Relaxed structures: amorphous La46Al35Hf19 oxynitride with 40% N

A learned potential made each cell by melting and quenching, and DFT then relaxed it at 0 K.

A cell of the glass, with its volume free (Al15Hf8La20N23O34), relaxed in r2SCAN+rVV10:
100
Lattice="11.6 0 0 0 11.6 0 0 0 11.6" pbc="T T T"
O 2.042 8.58 0.073
O 9.575 8.338 0.324
N 4.265 6.825 0.512
La 7.91 4.746 0.701
La 4.182 2.932 0.936
O 4.995 9.682 0.915
La 9.499 10.753 1.036
O 8.606 1.424 1.134
O 2.675 0.941 1.201
Al 6.857 1.678 1.446
O 10.004 3.795 1.442
O 11.235 6.363 1.546
Al 9.835 7.388 1.84
La 2.735 10.118 1.84
La 5.992 7.573 2.103
O 6.894 3.315 2.225
La 2.439 6.324 2.216
O 8.356 6.463 2.152
Al 9.65 2.283 2.312
O 11.055 1.271 2.438
Al 11.193 4.793 2.38
Al 5.757 10.589 2.42
N 5.687 0.799 2.513
N 1.28 4.179 2.738
N 7.357 9.698 2.666
La 1.737 1.78 3.193
O 3.952 3.048 3.299
O 4.61 6.312 3.261
N 10.28 10.452 3.273
O 10.036 8.032 3.539
N 1.915 8.29 3.504
O 4.483 9.961 3.49
O 1.432 10.96 3.539
Al 4.923 1.681 3.963
N 8.929 2.343 3.997
Al 7.26 3.204 4.022
N 10.623 4.919 4.233
Hf 0.219 9.281 4.199
Hf 8.596 9.702 4.225
O 7.073 4.925 4.4
Hf 10.531 0.468 4.456
La 8.792 6.338 4.725
O 2.415 5.739 4.826
Hf 0.87 4.394 4.913
O 3.605 0.969 4.973
La 4.776 4.933 5.012
N 0.035 2.369 5.122
Al 9.977 3.372 5.084
N 6.026 2.458 5.229
Al 2.289 7.451 5.17
La 3.206 10.319 5.313
O 8.738 11.414 5.267
N 0.049 10.83 5.823
O 8.148 8.547 5.889
N 0.707 8.027 6.025
O 3.766 8.024 5.963
O 8.979 3.573 6.535
La 7.886 1.501 6.716
N 0.691 4.613 7.019
N 9.612 6.423 7.009
O 5.871 5.811 7.134
Al 0.268 9.528 7.111
La 4.337 1.901 7.158
Hf 11.57 6.482 7.303
La 0.261 1.69 7.398
Al 9.013 8.116 7.437
O 4.362 10.614 7.537
O 3.682 4.143 7.636
La 5.473 8.234 7.599
La 7.985 5.161 8.094
N 10.407 9.093 8.194
O 2.382 0.845 8.332
N 9.747 1.048 8.338
O 1.565 9.706 8.307
Al 4.758 5.291 8.427
N 6.228 1.732 8.503
Al 2.925 10.747 8.56
N 7.755 7.674 8.687
La 1.818 4.495 9.246
Hf 9.735 10.808 9.186
O 0.475 6.501 9.258
N 4.224 6.909 9.3
O 0.271 2.696 9.624
Al 6.44 2.925 9.911
N 5.598 4.553 9.918
O 5.747 9.045 9.979
O 8.189 3.679 10.053
La 5.84 11.463 10.16
O 3.406 10.626 10.255
La 9.846 2.145 10.437
La 0.129 8.439 10.432
N 8.114 10.512 10.409
Hf 7.634 8.464 10.463
La 1.683 0.968 10.733
Al 5.277 6.121 10.75
N 11.029 11.128 10.714
O 2.748 3.019 10.808
Hf 3.923 8.424 10.852
N 6.095 1.946 11.419
O 6.883 6.748 11.402

A cell of the glass, with its volume free (Al15Hf8La19N22O34), relaxed in r2SCAN+rVV10:
98
Lattice="11.5307 0 0 0 11.5307 0 0 0 11.5307" pbc="T T T"
N 2.452 10.836 0.065
O 5.185 0.664 0.225
Al 1.65 9.229 0.152
Al 8.919 6.07 0.349
Hf 4.56 4.533 0.43
Al 4.126 7.246 0.439
N 10.884 6.117 0.525
O 6.503 3.652 0.777
Hf 1.434 6.477 0.771
La 9.885 11.267 0.793
La 1.642 1.402 0.893
N 2.69 8.11 1.324
N 0.033 9.185 1.261
O 0.699 3.596 1.448
O 9.472 3.601 1.383
N 7.711 1.238 1.524
O 3.462 3.295 1.632
N 5.081 6.111 1.609
La 4.392 10.256 1.551
Al 7.911 3.009 1.739
N 8.472 6.412 2.093
O 11.513 0.498 2.379
Al 2.046 3.969 2.496
O 8.645 10.215 2.474
O 2.972 0.699 2.667
La 5.277 1.917 2.747
O 1.773 5.692 2.685
La 10.557 5.047 2.861
Hf 6.785 5.769 2.862
Al 7.691 0.095 3.026
O 7.08 3.653 3.209
N 5.897 11.271 3.196
La 1.233 9.908 3.292
La 3.673 7.16 3.577
La 8.92 8.253 3.802
O 6.098 7.422 3.927
O 3.726 9.592 3.863
O 1.987 3.158 4.055
Al 2.632 1.505 4.201
N 8.371 1 4.518
La 10.739 1.124 4.512
O 10.963 9.357 4.648
O 7.664 5.671 4.719
O 10.812 6.557 4.763
N 10.454 3.453 4.919
O 1.786 7.912 4.925
Hf 4.922 10.879 4.935
N 4.206 1.297 5.117
O 1.494 0.544 5.173
La 8.186 3.523 5.366
Al 0.091 7.935 5.539
O 4.35 6.259 5.669
Hf 6.336 6.77 5.943
La 0.646 4.51 5.984
O 8.07 8.069 5.956
Al 7.897 0.359 6.163
N 6.599 10.549 6.271
Hf 2.749 0.69 6.873
La 3.036 7.916 6.928
N 3.749 10.463 6.93
Al 8.04 9.481 7.025
O 7.75 1.858 7.184
O 6.997 5.212 7.214
O 5.422 8.148 7.229
N 9.095 11.014 7.347
N 0.248 8.07 7.359
Al 5.401 9.902 7.529
O 1.1 2.986 7.567
La 5.848 3.056 7.979
O 2.077 6.055 8.055
O 3.82 1.968 8.161
N 1.466 0.222 8.396
La 11.214 10.181 8.358
O 7.973 8.545 8.508
La 8.734 6.332 8.581
Al 0.652 6.929 8.746
Al 0.645 1.791 8.866
Hf 8.634 0.974 8.954
O 10.983 5.626 8.968
La 2.808 4.199 9.171
O 5.614 10.417 9.163
N 10.425 1.656 9.495
La 3.749 0.073 9.792
N 7.159 2.202 9.878
N 5.19 4.265 9.972
O 1.496 2.587 10.27
N 0.991 7.979 10.339
O 10.105 9.907 10.4
N 8.443 4.93 10.497
La 7.163 9.225 10.495
Al 6.964 3.895 10.567
O 7.988 11.41 10.642
La 10.677 3.857 10.822
O 8.75 7.552 10.929
N 2.997 5.719 11.256
Hf 10.699 8.182 11.29
Al 6.874 1.093 11.373
O 5.14 8.565 11.475

A cell of the glass, with its volume free (Al15Hf8La20N23O34), relaxed in r2SCAN+rVV10:
100
Lattice="11.4504 0 0 0 11.4504 0 0 0 11.4504" pbc="T T T"
O 9.001 11.359 0.447
La 10.671 1.92 0.547
N 10.432 4.28 0.646
O 2.147 5.332 0.6
N 10.341 7.039 0.7
La 8.702 8.914 0.691
Hf 1.352 10.155 0.733
N 4.334 2.027 0.878
N 7.474 2.141 1.126
O 3.293 10.655 1.062
O 4.741 5.876 1.322
O 7.709 5.129 1.582
N 10.991 9.371 1.552
Al 5.815 1.895 1.9
Al 0.251 7.67 1.869
N 2.053 8.156 1.962
Al 6.304 6.177 2.143
N 6.96 7.919 2.106
O 6.161 0.084 2.156
Hf 9.687 5.649 2.258
La 5.212 9.417 2.379
Hf 8.221 0.575 2.566
O 10.325 0.843 2.684
La 3.121 1.038 2.77
O 1.267 10.995 2.787
O 0.296 6.212 2.891
La 2.726 5.742 2.964
Hf 10.791 10.295 3.268
N 8.655 10.089 3.419
O 2.126 3.019 3.539
O 5.213 2.309 3.577
O 10.005 4.29 3.721
Al 7.881 8.235 3.747
O 5.836 5.714 3.831
Hf 2.248 9.059 3.832
N 9.056 6.802 3.857
La 11.265 2.518 4.071
O 3.678 10.503 4.081
N 8.11 1.798 4.178
N 3.578 7.612 4.282
N 0.302 9.055 4.709
Al 6.42 1.951 4.844
La 7.91 4.637 4.825
Al 5.189 6.981 4.98
N 6.552 8.295 5.095
La 11.086 6.197 5.17
La 3.715 3.542 5.379
O 1.837 5.098 5.525
O 6.237 0.388 5.551
La 8.555 11.329 5.768
N 10.806 1.317 5.967
O 6.184 3.319 5.972
La 4.557 10.664 6.311
O 4.717 5.923 6.374
N 2.947 1.336 6.47
Al 11.161 9.018 6.468
O 9.292 8.897 6.617
N 9.357 4.824 6.724
Al 7.411 8.559 6.693
Hf 0.987 0.769 6.942
O 0.257 7.461 7.166
La 2.554 6.041 7.558
N 6.633 9.945 7.624
N 0.471 10.32 7.582
O 3.2 8.226 7.696
O 7.148 7.15 7.806
O 8.428 0.774 7.914
O 3.88 3.711 7.857
Al 3.852 1.932 8.003
La 9.741 2.822 7.959
La 6.011 4.852 8.058
O 5.363 1.084 8.197
La 9.488 6.766 8.207
Al 6.828 0.153 8.39
O 0.465 1.801 8.549
Hf 1.967 9.401 8.69
O 3.553 10.48 8.915
La 5.387 8.395 8.986
O 4.299 6.165 9.427
La 10.156 10.81 9.389
O 3.155 1.747 9.617
N 0.064 5.906 9.922
N 9.864 8.666 9.859
Al 1.468 1.615 10.003
O 8.523 5.406 10.068
O 6.909 0.003 10.159
N 8.977 2.338 10.29
O 6.151 3.842 10.267
Al 11.317 7.724 10.524
N 1.448 8.685 10.534
La 4.571 0.094 10.795
N 0.722 0.212 10.905
O 1.25 3.074 10.933
Al 10.002 5.643 10.948
La 3.898 3.825 11.019
Al 7.914 1.058 11.101
O 5.137 8.962 11.196
Hf 7.825 3.829 11.301
Al 0.71 4.701 11.266
La 3.39 7.335 11.43

A cell of the glass, with its volume free (Al15Hf8La20N23O34), relaxed in r2SCAN+rVV10:
100
Lattice="11.4748 0 0 0 11.4748 0 0 0 11.4748" pbc="T T T"
La 4.306 0.014 0.248
O 8.653 1.603 0.165
N 1.068 3.95 0.188
O 4.444 5.593 0.336
Hf 0.452 8.437 0.382
Al 6.984 1.99 0.549
N 6.666 3.843 0.709
O 9.584 4.8 0.89
O 0.044 0.869 0.999
N 7.528 6.752 0.969
La 9.169 10.943 0.966
Hf 1.869 2.417 1.247
N 1.911 7.223 1.197
N 3.831 2.795 1.42
Al 7.906 4.917 1.494
O 7.006 9.853 1.61
O 10.616 7.199 1.659
N 6.167 1.087 1.979
O 2.333 0.348 2.085
Al 7.562 8.248 2.123
N 0.317 9.642 2.157
La 0.499 5.336 2.264
Al 0.642 11.375 2.464
La 5.177 5.805 2.615
O 4.465 10.289 2.64
Al 5.03 2.308 2.727
Al 6.163 10.913 2.785
O 1.086 3.145 2.945
Al 10.67 8.482 2.943
O 8.958 0.298 3.056
O 7.711 4.858 3.276
N 8.949 8.789 3.258
La 2.462 8.2 3.446
Al 3.35 11.393 3.409
O 6.653 7.523 3.481
La 10.074 2.239 3.568
O 5.131 3.784 3.736
N 0.203 0.725 4.005
O 4.181 1.342 4.035
N 2.193 5.837 4.141
Al 8.549 10.382 4.052
O 11.382 7.749 4.424
La 8.823 6.437 4.548
O 10.705 4.942 4.577
O 4.471 7.512 4.641
N 6.728 10.571 4.569
La 2.734 3.482 4.82
O 2.591 10.623 4.784
Hf 6.181 8.632 5.195
O 8.63 2.455 5.445
O 9.496 10.542 5.492
La 6.658 3.713 5.587
Hf 0.786 6.089 5.597
Hf 1.046 0.28 5.744
La 4.568 0.252 6.22
O 2.512 1.501 6.418
O 4.27 4.326 6.428
O 1.198 4.332 6.488
O 8.345 5.07 6.49
N 7.553 7.789 6.465
La 10.486 8.875 6.509
O 4.812 9.297 6.635
La 8.187 0.488 6.732
O 11.013 1.4 6.81
La 10.379 3.755 6.791
La 4.004 6.652 6.774
O 1.779 7.469 6.762
O 10.655 6.516 7.066
N 0.663 10.397 7.288
N 5.763 2.211 7.493
Al 7.677 6.283 7.647
Al 5.027 3.938 8.053
N 6.057 5.513 8.13
Al 11.081 0.216 8.168
O 9.586 10.781 8.235
N 6.666 10.982 8.256
Hf 5.092 9.666 8.625
La 1.788 8.902 8.71
La 2.376 2.06 8.789
Al 10.51 6.276 8.844
Al 5.716 0.996 8.941
N 3.987 11.342 8.906
O 10.575 4.493 8.993
O 3.901 7.83 8.956
N 8.682 6.75 9.308
La 8.274 9.273 9.328
N 3.8 3.909 9.461
N 0.086 1.2 9.585
N 0.226 7.189 10.001
O 6.128 8.912 10.192
La 5.919 6.586 10.289
La 2.235 5.711 10.648
N 5.706 1.631 10.667
La 10.388 3.07 10.816
O 1.219 10.041 10.806
Al 0.839 0.275 10.929
O 2.382 1.157 11.039
Hf 4.824 3.53 11.283
N 9.591 8.9 11.302
Hf 9.322 6.9 11.426

A cell of the glass, with its volume free (Al15Hf8La19N22O34), relaxed in r2SCAN+rVV10:
98
Lattice="11.3518 0 0 0 11.3518 0 0 0 11.3518" pbc="T T T"
Al 9.601 0.166 0.267
O 2.112 3.884 0.405
N 10.548 4.419 0.538
Al 5.879 3.676 0.6
La 5.545 7.949 0.868
O 1.279 10.179 0.936
La 6.299 0.275 0.985
N 3.705 0.741 1.016
O 7.468 4.285 1.147
O 7.961 7.313 1.307
N 2.762 6.318 1.686
Hf 9.608 3.07 1.784
O 3.707 9.148 1.754
O 10.117 11.238 1.868
La 8.902 9.235 2.219
N 5.185 3.24 2.337
La 1.465 8.193 2.449
Al 4.116 1.689 2.541
O 7.883 1.943 2.493
O 6.659 9.556 2.453
O 5.443 6.598 2.712
La 0.837 0.365 2.795
Al 7.116 3.537 2.787
N 11.114 2.596 2.967
La 1.385 4.418 2.952
Al 3.799 6.47 3.162
O 5.294 0.6 3.278
O 8.872 4.364 3.317
O 2.614 2.007 3.443
O 0.375 6.42 3.707
La 7.441 6.524 3.709
La 4.705 9.771 3.937
Al 4.911 3.879 4.104
O 0.84 9.643 4.116
O 3.212 7.787 4.234
O 3.681 5.123 4.282
O 9.022 8.17 4.298
N 6.686 4.021 4.558
Al 10.932 2.595 4.819
La 6.944 1.323 4.893
O 6.041 7.871 5.138
O 0.232 0.929 5.159
Al 8.463 4.19 5.16
O 4.33 2.685 5.298
O 8.678 11.276 5.398
Hf 2.34 1.85 5.513
O 9.325 2.704 5.569
N 1.021 3.54 5.555
La 10.644 7.032 5.616
O 3.023 11.247 5.639
O 5.932 10.777 5.7
N 8.703 5.721 6.135
La 7.663 9.269 6.087
La 4.289 6.865 6.178
La 1.476 9.681 6.349
Hf 10.199 0.236 6.676
Al 4.605 3.108 7.023
N 10.17 9.609 7.153
O 6.002 2.077 7.4
N 2.996 2.264 7.51
La 4.586 0.022 7.591
O 0.754 0.341 7.595
La 1.709 4.435 7.609
N 4.424 4.82 7.607
N 1.512 7.093 7.568
N 3.939 8.959 7.589
Al 8.249 6.053 7.92
O 6.848 10.1 8.29
O 9.481 1.12 8.375
N 6.759 7.188 8.4
Al 1.809 1.283 8.595
Al 2.82 8.004 8.738
N 9.701 6.786 8.828
Hf 5.488 8.723 8.978
La 7.535 2.372 9.137
O 7.558 4.738 9.078
Hf 5.504 5.565 9.149
Hf 0.291 7.194 9.272
La 8.93 9.277 9.25
N 0.718 2.583 9.513
N 2.938 0.29 9.621
Al 10.661 1.426 9.662
N 4.104 7.06 9.741
N 1.661 8.734 9.93
O 1.17 5.483 9.967
O 10.805 11.072 10.343
La 3.616 2.313 10.658
N 5.172 9.795 10.724
Al 0.587 3.937 10.824
N 6.059 2.175 10.853
Al 0.428 9.649 10.861
N 4.84 4.812 10.988
O 10.542 8.37 11.02
O 9.547 1.842 11.101
Hf 3.026 5.706 11.187
La 8.913 5.876 11.152
Hf 3.253 10.41 11.294
O 8.245 10.497 11.329

A cell of the glass, with its volume free (Al15Hf8La20N23O34), relaxed in r2SCAN+rVV10:
100
Lattice="11.4415 0 0 0 11.4415 0 0 0 11.4415" pbc="T T T"
O 8.359 0.927 0.248
O 1.514 3.109 0.307
N 6.724 10.167 0.308
Al 6.535 0.55 0.397
O 3.881 10.904 0.543
N 1.084 0.345 0.822
O 2.46 5.833 0.88
N 8.397 7.469 0.957
La 1.833 9.51 0.969
N 7.839 4.039 1.133
N 10.56 5.656 1.199
O 5.165 5.152 1.415
Al 1.9 1.832 1.519
Hf 10.417 7.86 1.547
O 4.218 8.577 1.488
N 10.454 9.961 1.606
O 3.565 2.39 1.724
La 0.805 4.441 2.146
O 6.283 0.825 2.159
Hf 8.856 5.423 2.311
La 8.221 10.485 2.444
Hf 0.07 0.038 2.635
La 5.847 3.294 2.572
La 3.767 6.648 2.68
O 0.587 2.107 2.853
O 0.965 7.789 2.866
La 4.669 10.511 2.954
N 1.793 10.629 3.34
O 9.463 7.209 3.464
O 6.529 9.293 3.564
N 9.675 0.447 3.798
N 10.026 4.361 3.836
O 7.345 5.083 3.775
O 2.306 4.952 3.884
Al 1.469 8.999 4.088
Hf 10.241 2.269 4.498
O 3.226 8.667 4.578
O 4.921 3.207 4.747
La 11.344 6.362 4.678
La 7.021 7.379 4.727
N 4.704 6.143 4.893
Al 3.651 4.529 5
Al 8.461 4.454 5.011
N 0.175 9.129 5.461
O 4.964 11.203 5.49
O 0.098 1.33 5.721
N 8.565 2.743 5.702
Al 3.714 7.422 5.844
La 2.642 11.247 5.759
La 6.281 1.621 5.937
La 9.864 10.675 6.093
O 1.967 7.036 6.193
O 7.992 5.604 6.35
O 7.966 8.982 6.47
N 3.25 4.293 6.754
O 10.744 5.856 6.754
Al 1.109 8.453 6.844
La 5.561 5.063 7.234
N 4.804 7.621 7.344
O 2.393 9.514 7.373
N 2.577 1.184 7.582
La 5.964 9.753 7.625
Hf 0.537 1.556 7.719
Al 3.388 2.819 7.794
La 1.462 5.38 7.847
O 5.184 2.635 7.947
La 9.317 7.403 7.851
O 10.494 0.204 8.036
O 6.783 0.554 7.997
La 9.336 3.958 7.997
N 0.15 3.454 8.165
O 0.323 7.897 8.316
Al 6.363 1.911 9.107
Al 2.674 9.24 9.074
Al 4.695 7.162 9.174
O 2.669 3.243 9.403
O 4.151 10.206 9.394
N 5.047 5.402 9.5
N 7.637 3.16 9.566
N 9.18 5.925 9.624
O 0.704 1.45 9.793
Al 11.374 8.682 9.845
N 9.638 9.274 9.773
N 6.242 8.094 9.919
O 1.252 9.997 9.905
Al 0.787 3.267 10.055
N 3.101 7.733 10.059
La 2.942 0.752 10.229
O 0.87 5.297 10.216
O 5.572 1.449 10.643
La 10.539 11.438 10.569
O 10.471 3.546 10.68
Al 10.544 5.47 10.801
La 6.976 5.643 10.848
Hf 7.973 8.738 10.881
Al 1.774 6.707 10.96
Hf 8.674 2.849 11.239
Hf 4.929 9.33 11.17
La 3.772 4.148 11.256
N 0.349 7.778 11.356
